Relaxed surfaces of SmZrPt6 (Fm-3m)

Miller indices refer to the conventional cell with roughly a = 8.2 Å. A slab's termination, or an adsorbate's site, needn't be the most stable one. Unless it was free, the lattice is the bulk crystal's, which may come from another functional.

A (111) slab (18 Pt, 3 Sm and 3 Zr atoms), relaxed in r2SCAN with the first 8 atoms held:
24
Lattice="5.7657 0 0 -2.8828 4.9932 0 0 0 27.2292" pbc="T T F"
Pt 0 1.664 12.438
Zr 2.883 1.664 12.438
Pt -1.441 4.161 12.438
Pt 1.441 4.161 12.438
Pt 1.441 0.832 14.791
Pt 4.324 0.832 14.791
Sm 0 3.329 14.791
Pt 2.883 3.329 14.791
Pt 1.448 0.836 7.713
Pt 4.318 0.836 7.713
Pt 2.883 3.322 7.713
Zr 0 3.329 7.84
Sm 0 0 10.011
Pt 2.883 0 10.101
Pt -1.441 2.497 10.101
Pt 1.441 2.497 10.101
Zr 0 0 17.156
Pt 2.883 0.028 17.152
Pt 1.466 2.483 17.152
Pt 4.3 2.483 17.152
Pt 0 1.615 19.387
Pt -1.484 4.186 19.387
Pt 1.484 4.186 19.387
Sm 2.883 1.664 19.74

A (110) slab (24 Pt, 4 Sm and 4 Zr atoms), relaxed in r2SCAN:
32
Lattice="5.7657 0 0 0 8.1539 0 0 0 26.9914" pbc="T T F"
Pt 1.425 1.86 7.929
Pt 4.341 1.86 7.929
Sm 2.883 4.132 8.933
Pt 0 8.046 9.203
Zr 2.883 0.096 9.338
Pt 0 4.085 9.355
Pt 1.461 6.122 10.514
Pt 4.305 6.122 10.514
Pt 1.469 2.11 10.642
Pt 4.297 2.11 10.642
Pt 2.883 4.15 11.988
Sm 0 8.146 12.039
Zr 0 4.137 12.073
Pt 2.883 8.14 12.073
Pt 1.436 2.058 13.464
Pt 4.33 2.058 13.464
Pt 1.447 6.135 13.527
Pt 4.319 6.135 13.527
Zr 2.883 0.06 14.918
Pt 0 4.063 14.919
Pt 0 0.073 15.004
Sm 2.883 4.069 14.952
Pt 1.414 6.187 16.349
Pt 4.352 6.187 16.349
Pt 1.422 2.045 16.478
Pt 4.344 2.045 16.478
Pt 2.883 0.008 17.637
Zr 0 4.173 17.653
Pt 2.883 3.969 17.788
Sm 0 0.055 18.058
Pt 1.458 5.936 19.063
Pt 4.308 5.936 19.063

A (331) slab (36 Pt, 6 Sm and 6 Zr atoms), relaxed in r2SCAN with the first 24 atoms held:
48
Lattice="5.7657 0 0 2.8828 12.566 0 0 0 27.6191" pbc="T T F"
Pt 2.883 3.968 11.471
Zr 5.766 3.968 11.471
Pt 4.324 10.251 11.471
Pt 7.207 10.251 11.471
Sm 0 0 12.407
Pt 2.883 0 12.407
Pt 1.441 6.283 12.407
Pt 4.324 6.283 12.407
Pt 1.441 2.315 13.342
Pt 4.324 2.315 13.342
Zr 2.883 8.598 13.342
Pt 5.766 8.598 13.342
Sm 2.883 4.63 14.277
Pt 5.766 4.63 14.277
Pt 4.324 10.913 14.277
Pt 7.207 10.913 14.277
Zr 2.883 0.661 15.213
Pt 5.766 0.661 15.213
Pt 4.324 6.944 15.213
Pt 7.207 6.944 15.213
Pt 1.441 2.976 16.148
Pt 4.324 2.976 16.148
Pt 2.883 9.259 16.148
Sm 5.766 9.259 16.148
Pt 1.423 0.88 7.99
Pt 4.343 0.88 7.99
Sm 2.883 3.356 8.462
Pt 5.766 3.369 8.799
Pt 1.402 5.558 9.697
Pt 4.364 5.558 9.697
Pt 2.883 11.783 9.676
Zr 5.766 12.02 9.744
Sm 5.766 7.99 10.351
Pt 1.467 1.717 10.56
Pt 4.298 1.717 10.56
Pt 2.883 7.947 10.69
Zr 5.766 5.308 16.944
Pt 4.287 11.607 17.029
Pt 7.245 11.607 17.029
Pt 2.883 5.252 17.071
Pt 2.883 1.266 17.824
Pt 4.337 7.493 17.985
Pt 7.195 7.493 17.985
Sm 5.766 1.39 18.187
Zr 2.883 9.826 18.783
Pt 5.766 9.62 18.973
Pt 4.352 11.889 19.689
Pt 7.179 11.889 19.689

A (100) slab (18 Pt, 3 Sm and 3 Zr atoms), relaxed in r2SCAN:
24
Lattice="5.7657 0 0 0 5.7657 0 0 0 27.6909" pbc="T T F"
Pt 1.379 4.572 7.989
Pt 4.387 4.572 7.989
Sm 2.883 2.649 9.447
Pt 0 2.818 9.761
Zr 0 0.029 9.888
Pt 2.883 5.654 9.883
Pt 1.468 1.456 11.784
Pt 4.298 1.456 11.784
Pt 1.463 4.264 11.833
Pt 4.302 4.264 11.833
Pt 2.883 0.03 13.845
Pt 0 2.853 13.845
Zr 2.883 2.864 13.845
Sm 0 5.747 13.845
Pt 1.468 1.456 15.907
Pt 4.298 1.456 15.907
Pt 1.463 4.264 15.858
Pt 4.302 4.264 15.858
Zr 0 0.029 17.803
Pt 2.883 5.654 17.808
Pt 0 2.818 17.93
Sm 2.883 2.649 18.244
Pt 1.379 4.572 19.702
Pt 4.387 4.572 19.702
